Relaxed structures from a DFT study of the Ga vacancy at the threading screw (c-type) dislocation in GaN (P63mc)

They can include metastable forms and reference structures, such as a clean host or a free molecule. Learned potentials proposed many of the starting structures, and made any amorphous part.

The defect in the dipole's cell (Ga335N336, charge +1), relaxed in r2SCAN:
671
Lattice="17.5781 -19.2567 2.5678 20.6375 19.2567 -2.5087 0 0 10.3674" pbc="T T T"
N 15.378 13.292 -1.357
N 16.965 10.534 -1.325
N 23.312 10.555 -1.317
N 24.89 13.327 -1.303
N 20.137 10.549 -1.243
N 18.538 13.314 -1.173
N 21.715 13.321 -1.161
N 23.285 16.092 -0.993
Ga 13.754 8.691 -0.901
Ga 26.523 8.723 -0.923
N 20.108 16.082 -0.937
Ga 15.348 11.442 -0.775
Ga 15.353 5.946 -0.655
Ga 24.948 5.961 -0.723
Ga 16.947 8.699 -0.676
Ga 23.339 8.715 -0.688
Ga 24.924 11.472 -0.749
Ga 20.143 8.71 -0.604
Ga 18.537 11.455 -0.609
Ga 21.733 11.464 -0.602
Ga 18.554 5.959 -0.514
Ga 21.753 5.964 -0.532
Ga 16.933 14.201 -0.544
Ga 20.125 14.208 -0.451
Ga 23.318 14.218 -0.515
Ga 23.379 3.216 -0.372
N 4.248 3.238 -0.251
Ga 16.968 3.21 -0.33
Ga 20.169 3.219 -0.288
Ga 18.519 16.949 -0.22
Ga 21.702 16.962 -0.221
Ga 12.203 0.461 0.017
Ga 15.396 0.467 -0.011
Ga 18.591 0.47 0
Ga 21.797 0.48 0.003
N 32.823 3.224 -0.014
N 7.497 3.227 0.059
N 9.265 0.386 0.231
Ga 2.633 2.286 0.231
Ga 23.405 -2.262 0.403
Ga 5.829 2.283 0.352
Ga 34.459 2.271 0.382
N 31.241 5.982 0.434
Ga 13.828 -2.281 0.475
N 9.056 5.948 0.509
N 28.245 -3.232 0.573
Ga 26.603 -2.202 0.643
Ga 31.269 2.253 0.615
N 29.633 3.246 0.574
N 10.623 8.703 0.712
N 29.656 8.732 0.701
Ga 24.984 -5.022 0.805
N 8.946 -3.144 0.765
N 10.744 3.212 0.809
Ga 32.875 5.037 0.815
N 29.788 -5.965 0.86
N 7.426 -5.924 0.902
Ga 12.243 -5.019 0.896
Ga 10.633 -2.243 0.929
Ga 9.055 2.383 0.872
Ga 7.397 5.027 0.876
N 28.071 5.962 0.866
N 28.938 0.324 1.028
N 12.227 5.944 0.979
N 26.486 8.727 1.033
Ga 10.649 -7.765 1.12
Ga 26.563 -7.799 1.107
N 13.795 8.701 1.055
N 31.422 -3.215 1.201
N 26.546 3.116 1.246
N 24.928 5.928 1.235
Ga 8.988 7.773 1.161
N 15.383 11.454 1.181
N 24.896 11.493 1.206
Ga 9.059 -4.983 1.348
Ga 28.132 -5.047 1.253
N 5.808 -3.164 1.306
Ga 29.721 5.041 1.257
N 15.379 5.922 1.302
N 16.966 8.693 1.279
N 23.323 8.709 1.267
N 18.549 11.467 1.346
N 13.808 3.137 1.438
Ga 10.587 5.021 1.395
N 18.562 5.933 1.442
N 21.747 5.937 1.423
N 20.145 8.703 1.351
N 21.725 11.476 1.352
N 16.961 14.229 1.411
N 23.301 14.251 1.441
Ga 7.474 -7.77 1.475
Ga 29.738 -7.807 1.479
Ga 28.201 2.193 1.535
Ga 28.115 7.797 1.499
N 20.128 14.236 1.503
N 34.512 -3.171 1.556
Ga 29.756 -2.402 1.558
N 16.983 3.166 1.628
N 23.363 3.161 1.586
Ga 12.167 7.783 1.55
Ga 31.335 -5.074 1.737
N 7.162 -0.37 1.657
N 20.17 3.176 1.669
Ga 26.56 5.01 1.735
Ga 13.755 10.535 1.672
Ga 26.521 10.561 1.69
N 18.526 16.993 1.734
N 21.7 17 1.734
Ga 5.872 -5.032 1.771
N 4.161 -0.391 1.803
N 29.55 -0.393 1.844
Ga 15.351 7.782 1.848
Ga 24.943 7.789 1.811
Ga 7.393 -2.253 1.879
N 1.02 -0.412 1.855
N 32.89 -0.398 1.895
N 36.073 -0.419 1.93
N 15.418 0.395 1.945
N 24.956 0.373 1.937
Ga 13.758 5.026 1.872
Ga 16.947 10.53 1.907
Ga 23.336 10.55 1.911
Ga 15.353 13.266 1.879
Ga 24.924 13.315 1.924
N 12.253 0.291 1.972
N 18.592 0.418 1.956
N 21.763 0.424 1.962
Ga 23.358 5.045 2.048
Ga 18.549 7.79 1.995
Ga 21.747 7.796 1.984
Ga 20.141 10.543 1.987
Ga 12.235 2.219 2.053
Ga 16.958 5.041 2.095
Ga 20.157 5.05 2.15
Ga 18.536 13.286 2.057
Ga 21.73 13.298 2.068
N 18.608 -16.026 2.249
Ga 4.245 -2.281 2.182
Ga 32.907 -2.317 2.209
N 2.619 2.35 2.187
Ga 24.972 2.291 2.224
Ga 23.316 16.055 2.234
N 15.397 -16.03 2.302
N 17.02 -2.335 2.276
N 20.211 -2.327 2.267
Ga 8.805 0.341 2.306
Ga 15.388 2.288 2.315
N 34.444 2.334 2.347
N 5.806 2.379 2.301
Ga 20.119 16.04 2.292
N 13.838 -2.36 2.428
N 23.411 -2.331 2.369
Ga 18.573 2.301 2.391
Ga 21.765 2.311 2.382
N 17.005 -13.289 2.495
N 20.214 -13.287 2.509
N 18.616 -5.071 2.486
N 21.813 -5.069 2.547
N 13.799 -13.284 2.634
N 18.612 -10.549 2.603
N 17.014 -7.811 2.625
N 20.215 -7.809 2.621
N 15.421 -5.078 2.578
N 26.631 -2.37 2.637
Ga 2.602 0.46 2.588
Ga 5.716 0.472 2.581
N 31.245 2.385 2.606
N 23.428 -13.292 2.694
N 21.818 -10.55 2.688
N 15.408 -10.548 2.671
Ga 13.848 -0.458 2.748
Ga 17.006 -0.452 2.697
Ga 20.17 -0.446 2.702
Ga 23.299 -0.439 2.738
Ga 34.531 0.441 2.705
Ga 37.665 0.453 2.672
Ga 17.015 -16.974 2.802
N 13.815 -7.812 2.781
N 23.414 -7.81 2.769
N 12.231 -5.089 2.848
N 25.008 -5.081 2.763
N 8.967 2.269 2.827
N 7.425 5.06 2.829
N 32.849 5.088 2.773
N 25.02 -10.553 2.928
N 12.205 -10.53 2.886
N 10.677 -2.421 2.889
Ga 31.636 0.606 2.877
Ga 18.613 -3.202 2.98
Ga 21.789 -3.2 3.029
Ga 26.163 -0.613 2.975
Ga 4.205 3.211 2.975
Ga 15.421 -14.222 3.114
Ga 18.609 -14.222 3.056
Ga 21.796 -14.223 3.147
N 10.607 -7.769 3.078
N 26.605 -7.8 3.064
Ga 15.443 -3.208 3.062
Ga 10.719 -0.535 3.102
N 9.035 7.768 3.119
Ga 17.018 -11.469 3.229
Ga 20.203 -11.469 3.24
Ga 17.026 -5.96 3.2
Ga 20.204 -5.956 3.188
N 28.193 -5.048 3.213
Ga 24.961 -3.232 3.226
Ga 32.89 3.233 3.206
N 29.637 5.005 3.217
Ga 15.431 -8.716 3.331
Ga 18.613 -8.714 3.255
Ga 21.794 -8.715 3.331
Ga 23.378 -5.962 3.331
N 9.005 -4.991 3.309
Ga 7.381 3.177 3.271
Ga 13.831 -11.461 3.368
Ga 23.386 -11.473 3.409
N 7.429 -7.755 3.433
N 29.783 -7.794 3.436
Ga 13.852 -5.97 3.373
Ga 12.301 -3.239 3.355
N 10.632 4.972 3.357
N 29.892 -2.447 3.499
N 12.207 7.756 3.508
N 28.07 7.782 3.458
Ga 10.654 -11.455 3.649
Ga 12.239 -8.697 3.551
Ga 24.974 -8.72 3.557
N 27.979 2.094 3.57
N 13.783 10.539 3.628
N 26.485 10.557 3.647
Ga 26.553 -5.965 3.653
Ga 10.652 -5.932 3.71
N 31.393 -5.06 3.695
N 5.838 -4.981 3.73
N 26.481 4.991 3.695
Ga 8.983 5.923 3.733
Ga 31.28 5.944 3.663
Ga 28.167 -3.224 3.795
N 7.423 -2.172 3.839
Ga 29.603 3.16 3.766
N 13.801 4.988 3.829
N 15.377 7.77 3.804
N 24.904 7.78 3.768
N 15.347 13.332 3.834
Ga 9.06 -8.693 3.875
Ga 28.15 -8.721 3.896
N 18.552 7.784 3.949
N 21.728 7.789 3.938
Ga 10.574 8.697 3.939
Ga 29.698 8.717 3.928
N 16.953 10.549 3.861
N 20.132 10.555 3.941
N 23.311 10.554 3.866
N 24.888 13.326 3.881
Ga 9.076 -3.165 3.969
N 12.248 2.178 3.998
Ga 10.57 3.137 4.001
N 16.973 5.014 4.05
N 23.315 5.024 4.002
N 18.526 13.324 4.013
N 21.71 13.323 4.023
Ga 29.737 -5.973 4.083
Ga 7.473 -5.931 4.129
N 4.246 -2.234 4.139
Ga 29.763 -0.68 4.127
N 20.147 5.026 4.104
Ga 28.108 5.954 4.097
N 32.947 -2.272 4.165
N 24.875 2.239 4.182
Ga 12.159 5.931 4.205
N 20.095 16.088 4.249
N 23.28 16.093 4.192
N 15.39 2.248 4.269
N 18.567 2.265 4.345
N 21.737 2.269 4.336
Ga 13.751 8.701 4.282
Ga 26.523 8.719 4.262
Ga 26.531 3.191 4.445
Ga 15.334 11.467 4.409
Ga 24.923 11.471 4.435
Ga 31.338 -3.283 4.479
Ga 5.891 -3.177 4.531
N 2.637 0.499 4.542
N 5.845 0.533 4.514
Ga 15.35 5.951 4.529
Ga 24.941 5.96 4.46
Ga 16.941 8.709 4.507
Ga 23.338 8.715 4.495
N 37.661 0.489 4.627
Ga 20.14 8.715 4.58
Ga 18.531 11.463 4.576
Ga 21.73 11.466 4.581
Ga 16.918 14.218 4.643
N 13.78 -0.507 4.705
N 16.982 -0.489 4.652
N 20.161 -0.484 4.657
N 23.315 -0.48 4.694
N 31.302 0.397 4.729
N 34.474 0.474 4.661
Ga 13.749 3.199 4.66
Ga 18.548 5.965 4.67
Ga 21.745 5.972 4.652
Ga 20.118 14.213 4.733
Ga 23.315 14.219 4.67
N 17.005 -16.92 4.759
Ga 34.51 -3.235 4.78
N 26.357 -0.501 4.819
Ga 23.341 3.235 4.807
N 18.602 -3.227 4.934
Ga 7.505 -0.404 4.896
Ga 27.983 0.484 4.855
N 4.249 3.239 4.933
Ga 16.96 3.214 4.854
Ga 20.152 3.225 4.896
N 18.605 -14.176 5.011
N 15.395 -3.23 5.019
N 21.804 -3.225 4.984
Ga 4.255 -0.451 5.037
Ga 18.499 16.96 4.966
Ga 21.694 16.963 4.963
N 15.405 -14.181 5.07
N 21.804 -14.167 5.101
N 20.213 -5.965 5.143
Ga 1.053 -0.463 5.086
N 10.466 -0.405 5.083
N 17.007 -11.442 5.183
N 20.211 -11.439 5.193
N 18.611 -8.703 5.208
N 17.007 -5.966 5.154
N 25.011 -3.225 5.183
Ga 32.91 -0.53 5.169
Ga 36.084 -0.477 5.169
Ga 12.199 0.462 5.201
Ga 15.387 0.468 5.173
Ga 18.568 0.472 5.188
Ga 21.729 0.485 5.205
Ga 24.839 0.54 5.249
N 7.498 3.228 5.243
N 32.815 3.218 5.162
N 13.806 -11.438 5.323
N 15.406 -8.702 5.285
N 21.817 -8.706 5.285
N 13.796 -5.961 5.33
N 23.418 -5.967 5.287
N 12.167 -3.204 5.319
N 23.414 -11.449 5.363
N 9.264 0.386 5.415
Ga 2.634 2.287 5.415
Ga 15.425 -16.054 5.529
Ga 18.605 -16.049 5.478
N 12.198 -8.699 5.508
N 25.019 -8.715 5.513
Ga 17.007 -2.283 5.506
Ga 20.19 -2.279 5.497
Ga 5.83 2.284 5.536
N 10.606 -11.465 5.606
N 26.618 -5.948 5.609
Ga 23.369 -2.268 5.593
Ga 34.461 2.269 5.57
N 31.232 5.966 5.617
Ga 17.015 -13.3 5.724
Ga 20.197 -13.297 5.738
N 10.588 -5.933 5.67
Ga 18.609 -5.035 5.717
N 28.24 -3.128 5.75
Ga 13.825 -2.282 5.66
N 29.553 3.2 5.717
N 9.056 5.951 5.692
Ga 18.609 -10.544 5.833
N 9.017 -8.701 5.832
Ga 15.425 -5.037 5.808
Ga 21.793 -5.033 5.778
Ga 31.25 2.313 5.845
Ga 13.837 -13.291 5.861
Ga 23.38 -13.304 5.921
Ga 15.426 -10.542 5.901
Ga 21.795 -10.546 5.918
N 28.198 -8.723 5.853
Ga 17.019 -7.79 5.856
Ga 20.204 -7.79 5.851
N 8.944 -3.145 5.949
Ga 26.528 -2.25 5.904
N 10.623 8.71 5.896
N 29.653 8.73 5.884
Ga 13.831 -7.788 6.012
Ga 23.388 -7.792 6
N 29.775 -5.939 6.037
Ga 24.968 -5.026 6.005
N 10.744 3.214 5.993
Ga 32.877 5.038 6.009
Ga 12.236 -10.542 6.113
N 7.425 -5.926 6.086
Ga 12.241 -5.022 6.08
Ga 10.631 -2.244 6.113
Ga 9.055 2.383 6.056
Ga 7.397 5.029 6.059
N 28.058 5.964 6.05
Ga 24.981 -10.557 6.156
N 12.227 5.947 6.162
N 13.794 8.707 6.238
N 26.484 8.73 6.217
Ga 10.646 -7.769 6.304
Ga 26.566 -7.785 6.292
Ga 8.989 7.777 6.345
Ga 28.141 -4.982 6.42
N 31.287 -3.1 6.437
N 26.474 3.176 6.402
Ga 29.705 5.029 6.429
N 24.905 5.952 6.415
N 23.316 8.718 6.449
N 15.374 11.475 6.363
N 24.894 11.495 6.39
Ga 9.058 -4.985 6.532
N 5.806 -3.165 6.49
N 15.378 5.925 6.486
N 16.962 8.701 6.462
N 20.14 8.709 6.534
N 18.544 11.475 6.529
N 21.72 11.481 6.535
N 13.807 3.138 6.622
Ga 10.588 5.022 6.579
N 18.558 5.936 6.625
N 21.738 5.944 6.607
N 16.951 14.247 6.597
N 23.299 14.252 6.625
Ga 7.473 -7.773 6.659
Ga 29.732 -7.785 6.663
N 34.481 -3.153 6.739
Ga 12.167 7.786 6.733
Ga 28.113 7.8 6.686
N 20.123 14.241 6.687
N 7.16 -0.371 6.841
N 28.141 0.408 6.829
N 16.982 3.166 6.812
N 23.343 3.176 6.767
Ga 31.293 -5.011 6.919
Ga 29.669 -2.121 6.913
Ga 28.113 2.355 6.945
N 20.165 3.176 6.853
Ga 26.529 5.044 6.929
Ga 13.752 10.542 6.855
Ga 26.52 10.563 6.874
N 18.519 16.998 6.918
N 21.696 17.001 6.918
Ga 5.871 -5.033 6.955
N 1.01 -0.41 7.042
N 4.157 -0.392 6.987
Ga 15.349 7.785 7.031
Ga 24.934 7.803 6.998
Ga 7.391 -2.254 7.064
N 32.827 -0.357 7.115
N 36.04 -0.407 7.125
N 15.419 0.395 7.13
N 18.597 0.418 7.144
Ga 13.758 5.027 7.055
Ga 16.941 10.54 7.088
Ga 23.332 10.556 7.095
Ga 15.339 13.291 7.055
Ga 24.923 13.316 7.108
N 12.254 0.291 7.157
N 21.785 0.421 7.161
N 24.979 0.415 7.187
Ga 12.236 2.219 7.237
Ga 23.347 5.056 7.236
Ga 18.546 7.794 7.179
Ga 21.742 7.802 7.168
Ga 20.136 10.548 7.17
Ga 18.528 13.295 7.239
Ga 16.957 5.042 7.279
Ga 20.153 5.051 7.334
Ga 21.726 13.301 7.251
N 18.609 -16.024 7.433
Ga 4.242 -2.282 7.367
Ga 32.875 -2.279 7.397
N 29.357 -0.193 7.404
N 2.619 2.349 7.371
Ga 24.952 2.328 7.44
Ga 23.313 16.056 7.417
N 15.396 -16.031 7.485
N 17.019 -2.336 7.46
N 20.211 -2.326 7.452
N 23.409 -2.319 7.548
Ga 8.803 0.34 7.49
Ga 15.388 2.289 7.499
N 34.45 2.346 7.526
N 5.806 2.378 7.485
Ga 20.112 16.044 7.474
N 13.837 -2.36 7.612
Ga 18.573 2.301 7.576
Ga 21.764 2.31 7.569
N 17.004 -13.289 7.679
N 20.215 -13.285 7.693
N 18.616 -5.07 7.67
N 21.814 -5.062 7.732
N 13.796 -13.287 7.816
N 18.612 -10.548 7.786
N 17.013 -7.811 7.809
N 20.216 -7.806 7.805
N 15.42 -5.079 7.762
Ga 2.596 0.46 7.773
Ga 5.714 0.472 7.764
N 31.254 2.435 7.793
N 23.429 -13.29 7.878
N 15.407 -10.55 7.855
N 21.819 -10.546 7.873
N 26.62 -2.287 7.853
Ga 13.849 -0.458 7.933
Ga 17.011 -0.452 7.882
Ga 20.189 -0.444 7.889
Ga 23.38 -0.429 7.94
Ga 34.459 0.454 7.898
Ga 37.645 0.454 7.857
Ga 31.282 0.551 7.932
Ga 17.018 -16.973 7.987
N 13.813 -7.814 7.965
N 23.417 -7.798 7.955
N 12.23 -5.09 8.032
N 25.01 -5.037 7.959
Ga 26.628 -0.347 8.03
N 8.968 2.268 8.011
N 7.426 5.058 8.013
N 32.861 5.09 7.962
N 12.201 -10.535 8.069
N 25.021 -10.548 8.112
N 10.677 -2.422 8.073
Ga 18.61 -14.221 8.24
N 26.606 -7.788 8.247
Ga 15.444 -3.208 8.246
Ga 18.615 -3.2 8.164
Ga 21.799 -3.19 8.212
Ga 4.205 3.21 8.159
Ga 15.421 -14.223 8.299
Ga 21.796 -14.222 8.331
N 10.607 -7.77 8.261
Ga 10.718 -0.535 8.285
N 9.034 7.764 8.303
Ga 17.018 -11.469 8.413
Ga 20.204 -11.466 8.424
Ga 18.614 -8.712 8.439
Ga 17.027 -5.96 8.384
Ga 20.207 -5.953 8.372
N 28.199 -5.025 8.378
Ga 24.989 -3.155 8.417
Ga 32.893 3.217 8.392
N 29.67 5.077 8.384
Ga 15.431 -8.716 8.515
Ga 21.798 -8.709 8.514
Ga 23.388 -5.943 8.515
N 9.005 -4.991 8.492
Ga 12.301 -3.24 8.539
Ga 7.381 3.176 8.455
N 10.632 4.97 8.541
Ga 13.83 -11.461 8.553
Ga 23.387 -11.47 8.592
N 7.428 -7.755 8.616
N 29.782 -7.778 8.62
Ga 13.852 -5.971 8.556
N 28.072 7.798 8.642
Ga 12.238 -8.7 8.734
Ga 24.976 -8.712 8.739
N 12.208 7.751 8.691
Ga 10.65 -11.459 8.831
Ga 26.556 -5.946 8.822
N 28.087 2.303 8.822
Ga 31.304 5.975 8.841
N 13.791 10.526 8.811
N 26.486 10.562 8.83
Ga 10.652 -5.932 8.894
N 5.837 -4.981 8.914
N 31.37 -5.009 8.868
N 29.805 -2.227 8.906
N 26.482 5.018 8.885
Ga 8.983 5.92 8.916
Ga 28.155 -3.21 8.971
N 7.423 -2.173 9.023
Ga 29.678 3.253 8.979
N 13.804 4.985 9.013
N 15.381 7.763 8.987
N 24.903 7.787 8.954
Ga 9.06 -8.694 9.059
Ga 28.15 -8.713 9.079
N 18.557 7.777 9.132
N 21.732 7.784 9.122
Ga 10.574 8.69 9.123
Ga 29.703 8.725 9.111
Ga 9.075 -3.165 9.153
N 12.25 2.177 9.182
Ga 10.572 3.135 9.185
N 16.977 5.011 9.234
N 23.325 5.016 9.19
Ga 29.734 -5.955 9.268
Ga 7.473 -5.931 9.313
N 4.244 -2.234 9.323
N 32.941 -2.232 9.339
N 20.153 5.021 9.288
Ga 28.117 5.967 9.274
N 24.939 2.253 9.389
Ga 12.16 5.927 9.389
Ga 29.314 -0.329 9.474
N 15.396 2.247 9.453
N 18.579 2.264 9.53
N 21.763 2.269 9.522
Ga 31.318 -3.217 9.63
Ga 26.608 3.192 9.64
Ga 5.89 -3.177 9.715
N 2.631 0.498 9.726
N 5.843 0.532 9.697
N 16.996 -0.487 9.836
N 20.199 -0.478 9.844
N 37.645 0.489 9.811
Ga 13.753 3.197 9.845
N 17.005 -16.918 9.942
N 13.786 -0.506 9.889
N 23.416 -0.471 9.891
N 31.163 0.47 9.885
N 34.431 0.483 9.852
Ga 34.492 -3.212 9.965
N 26.73 -0.471 9.999
N 18.613 -3.222 10.119
Ga 7.505 -0.404 10.079
N 18.607 -14.176 10.194
N 15.4 -3.228 10.202
N 21.826 -3.216 10.17
Ga 4.251 -0.451 10.219
N 15.411 -14.178 10.254
N 21.804 -14.168 10.285
N 17.011 -5.963 10.338
N 20.22 -5.961 10.327
Ga 1.043 -0.462 10.267
Ga 32.796 -0.473 10.281
Ga 36.053 -0.471 10.337
N 10.468 -0.405 10.266
Ga 25.08 0.46 10.32
N 17.01 -11.44 10.366
N 20.212 -11.438 10.377
N 18.614 -8.701 10.392
N 25.049 -3.211 10.379
N 23.414 -11.451 10.546
N 13.811 -11.434 10.507
N 15.409 -8.699 10.469
N 21.819 -8.704 10.468
N 13.8 -5.956 10.513
N 23.427 -5.963 10.471
N 12.17 -3.202 10.502
Ga 15.425 -16.054 10.711
Ga 18.605 -16.05 10.661
N 12.203 -8.69 10.69
N 25.017 -8.722 10.695
Ga 17.014 -2.281 10.689
Ga 20.207 -2.276 10.677
N 10.619 -11.439 10.786
N 26.62 -5.972 10.782
Ga 17.018 -13.298 10.908
Ga 20.198 -13.296 10.922
N 10.59 -5.93 10.853
Ga 18.614 -5.032 10.899
Ga 13.843 -13.289 11.045
Ga 18.611 -10.543 11.017
N 9.019 -8.694 11.015
N 28.198 -8.732 11.036
Ga 17.022 -7.787 11.039
Ga 20.207 -7.787 11.034
Ga 15.429 -5.034 10.992
Ga 21.802 -5.028 10.959
Ga 23.38 -13.306 11.104
Ga 15.429 -10.54 11.085
Ga 21.796 -10.545 11.101
Ga 13.836 -7.783 11.195
Ga 23.391 -7.791 11.181
Ga 24.979 -10.561 11.339
Ga 12.245 -10.529 11.297
